Relaxed structures: V8Mo3

Films of V8Mo3 were cut with (001), (100) or (110) faces. Each has the bulk's composition, and bare surfaces. Indices refer to the conventional cell of the ordered crystal (C2/m). On the cubic axes of the simpler crystal in which V and Mo aren't told apart, (001) is of the type {433}, (100) is of the type {611} and (110) is of the type {653}. The in-plane lattice was held at the bulk's, and all atoms relaxed.

V8Mo3 (C2/m), relaxed in PBEsol:
{"group": "C2/m", "cell": {"a": 12.308, "b": 4.277, "c": 6.508, "beta": 119.61}, "sites": [["Mo", "2a", 0, 0, 0], ["Mo", "4i", 0.2239, 0.5, 0.6364], ["V", "4i", 0.0484, 0.5, 0.7266], ["V", "4i", 0.09, 0, 0.4539], ["V", "4i", 0.1356, 0.5, 0.1817], ["V", "4i", 0.1812, 0, 0.9135]]}

The (001) surface of V8Mo3 (C2/m), 11.3 Å film, relaxed in r2SCAN:
22
Lattice="4.3193 0 0 -2.1597 6.1884 0 0 0 23.7945" pbc="T T F"
V 2.16 3.204 6.78
Mo 2.16 0.666 7.111
V 0 4.395 7.617
V 0 1.847 8.046
V 2.16 5.481 8.47
Mo 2.16 2.927 9.088
V 2.16 0.411 9.511
V 0 4.06 10.099
V 0 1.451 10.623
Mo 2.16 5.193 11.124
V 2.16 2.603 11.641
V 2.16 0.072 12.153
Mo 0 3.671 12.67
V 0 1.225 13.171
V 2.16 4.804 13.695
V 2.16 2.264 14.283
Mo 0 5.936 14.707
V 0 3.382 15.324
V 0 0.829 15.748
V 2.16 4.469 16.178
Mo 2.16 2.01 16.684
V 0 5.66 17.015

The (001) surface of V8Mo3 (C2/m), 11.3 Å film, relaxed in PBEsol:
22
Lattice="4.2775 0 0 -2.1387 6.1537 0 0 0 23.7945" pbc="T T F"
V 2.139 3.198 6.801
Mo 2.139 0.672 7.143
V 0 4.372 7.636
V 0 1.842 8.068
V 2.139 5.456 8.495
Mo 2.139 2.916 9.109
V 2.139 0.412 9.537
V 0 4.042 10.107
V 0 1.45 10.625
Mo 2.139 5.163 11.127
V 2.139 2.588 11.639
V 2.139 0.073 12.155
Mo 0 3.651 12.667
V 0 1.211 13.169
V 2.139 4.772 13.687
V 2.139 2.249 14.257
Mo 0 5.899 14.685
V 0 3.358 15.3
V 0 0.818 15.726
V 2.139 4.442 16.158
Mo 2.139 1.988 16.652
V 0 5.616 16.994

The (100) surface of V8Mo3 (C2/m), 10.7 Å film, relaxed in r2SCAN:
22
Lattice="4.3193 0 0 0 6.5418 0 0 0 23.1413" pbc="T T F"
Mo 0 5.896 6.64
V 2.16 1.346 7.117
V 0 3.531 7.495
V 2.16 5.524 7.911
V 0 0.981 8.34
Mo 2.16 3.06 8.82
V 0 5.126 9.373
V 2.16 0.627 9.862
V 0 2.697 10.363
V 2.16 4.727 10.85
Mo 0 0.257 11.306
Mo 2.16 2.371 11.835
V 0 4.443 12.291
V 2.16 6.473 12.778
V 0 2.001 13.279
V 2.16 4.044 13.768
Mo 0 6.11 14.322
V 2.16 1.647 14.802
V 0 3.646 15.23
V 2.16 5.639 15.646
V 0 1.282 16.024
Mo 2.16 3.274 16.501

The (100) surface of V8Mo3 (C2/m), 10.7 Å film, relaxed in PBEsol:
22
Lattice="4.2775 0 0 0 6.508 0 0 0 23.1413" pbc="T T F"
Mo 0 5.871 6.679
V 2.139 1.309 7.135
V 0 3.504 7.518
V 2.139 5.484 7.938
V 0 0.977 8.381
Mo 2.139 3.041 8.835
V 0 5.099 9.388
V 2.139 0.621 9.874
V 0 2.682 10.361
V 2.139 4.704 10.853
Mo 0 0.255 11.314
Mo 2.139 2.359 11.828
V 0 4.418 12.288
V 2.139 6.44 12.78
V 0 1.993 13.267
V 2.139 4.024 13.754
Mo 0 6.082 14.306
V 2.139 1.637 14.76
V 0 3.638 15.204
V 2.139 5.619 15.624
V 0 1.306 16.006
Mo 2.139 3.251 16.462

The (110) surface of V8Mo3 (C2/m), 7.9 Å film, relaxed in r2SCAN:
22
Lattice="6.5418 0.0088 0 -3.0488 5.8021 0 0 0 20.5588" pbc="T T F"
V 2.16 0.262 6.764
V 3.169 5.145 7.038
Mo 0.632 4.299 7.26
V -1.734 3.398 7.588
V 2.38 2.515 8.016
Mo 0.012 1.593 8.25
V 4.132 0.715 8.632
V -1.339 5.593 9.023
Mo 2.791 4.658 9.376
V 0.336 3.763 9.71
V 4.48 2.872 10.067
V 2.068 1.936 10.492
V -0.33 1.037 10.849
Mo 3.757 0.151 11.183
V -1.703 5.009 11.536
V 2.416 4.094 11.926
Mo -0.005 3.207 12.309
V 4.168 2.294 12.542
V 1.74 1.402 12.971
Mo 5.916 0.51 13.299
V 0.33 5.466 13.521
V -2.153 4.538 13.795

The (110) surface of V8Mo3 (C2/m), 7.9 Å film, relaxed in PBEsol:
22
Lattice="6.508 0.0001 0 -3.0407 5.7616 0 0 0 20.5588" pbc="T T F"
V 2.153 0.273 6.78
V 3.156 5.12 7.055
Mo 0.63 4.279 7.279
V -1.728 3.39 7.608
V 2.368 2.495 8.028
Mo 0.012 1.586 8.264
V 4.108 0.707 8.644
V -1.337 5.553 9.037
Mo 2.771 4.622 9.387
V 0.332 3.733 9.721
V 4.455 2.843 10.071
V 2.054 1.92 10.488
V -0.332 1.03 10.838
Mo 3.737 0.141 11.172
V -1.703 4.972 11.521
V 2.4 4.056 11.915
Mo -0.012 3.177 12.295
V 4.14 2.268 12.531
V 1.728 1.373 12.951
Mo 5.878 0.484 13.279
V 0.311 5.404 13.504
V -2.153 4.49 13.779
